Relaxed structures: In0.1875Ga0.8125As0.375P0.625/GaAs0.5625P0.4375 on GaAs(001)

Each layer is strained to the substrate's lattice, and an alloy is one quasirandom cell.

A superlattice of the two layers (As24Ga44In4P24), relaxed in r2SCAN:
96
Lattice="7.9917 0 0 0 7.9917 0 0 0 33.0465" pbc="T T T"
In 4.038 4.034 0.72
Ga 3.994 7.946 0.692
Ga 0.003 7.984 0.699
Ga 7.943 4.003 0.767
As 1.989 7.977 2.115
As 6.004 7.972 2.098
As 1.92 4 2.216
P 6.073 4.008 2.203
Ga 6.017 2.011 3.481
Ga 6.028 5.974 3.535
Ga 1.98 1.962 3.562
Ga 1.973 6.02 3.587
P 4.034 1.917 4.791
P 4.017 6.067 4.833
P 7.957 1.991 4.859
P 7.978 5.985 4.914
Ga 4.076 0.015 6.197
Ga 7.929 0.012 6.176
Ga 7.968 3.966 6.227
In 4.017 3.974 6.266
As 1.979 0.086 7.502
P 6.033 0.001 7.59
P 1.879 3.893 7.61
P 6.111 3.995 7.695
Ga 1.9 2.005 9.001
Ga 6.073 1.97 8.963
In 1.918 5.976 9.014
Ga 6.084 6.023 8.968
As 3.999 1.93 10.28
P 7.966 1.993 10.415
As 4.108 6.069 10.375
P 7.879 5.995 10.503
Ga 4.016 0.03 11.794
Ga 7.961 0.018 11.766
Ga 7.918 3.978 11.803
In 4.058 3.97 11.864
As 1.985 0.007 13.17
As 6 0.029 13.22
As 1.886 3.995 13.269
P 6.105 3.977 13.314
Ga 1.966 1.973 14.636
Ga 6.029 2.025 14.641
Ga 1.973 6.025 14.624
Ga 6.02 5.975 14.593
P 4 2 15.911
P 4.005 5.996 15.895
P 0 1.978 15.989
P 7.983 6.022 15.952
Ga 4.042 0 17.232
Ga 0.006 4.014 17.246
Ga 3.991 4 17.211
Ga 7.947 7.981 17.307
As 2.011 4.01 18.648
As 5.981 4.006 18.62
As 2.019 7.982 18.641
P 5.973 7.984 18.627
Ga 2.005 1.996 20.033
Ga 5.984 1.954 19.965
Ga 5.947 6.039 20
Ga 2.049 6 20.073
As 4.02 1.994 21.411
As 7.965 1.99 21.401
P 4.024 6.003 21.396
As 7.968 6.005 21.4
Ga 7.94 0 22.819
Ga 7.934 4 22.802
Ga 4.051 4.053 22.758
Ga 4.045 7.94 22.77
As 2.013 4.013 24.139
P 5.976 4.012 24.144
As 2.012 7.978 24.146
P 5.977 7.979 24.151
Ga 5.941 2.002 25.443
Ga 2.054 1.996 25.524
Ga 5.988 5.993 25.486
Ga 2.002 5.999 25.569
P 4.021 1.993 26.847
As 7.969 2.001 26.835
P 4.019 6.001 26.846
P 7.967 5.995 26.832
Ga 4.013 3.999 28.146
Ga 7.977 4.051 28.189
Ga 7.937 7.94 28.188
Ga 4.048 7.99 28.179
As 1.989 7.979 29.54
As 2.014 4.014 29.56
As 5.979 4.011 29.589
P 5.999 7.977 29.55
Ga 6.008 1.937 30.905
Ga 1.98 1.992 30.935
Ga 2.039 6.006 30.982
Ga 5.954 6.057 30.953
As 4.003 1.906 32.287
P 4.004 6.086 32.297
As 7.98 2.007 32.364
As 7.984 5.983 32.355
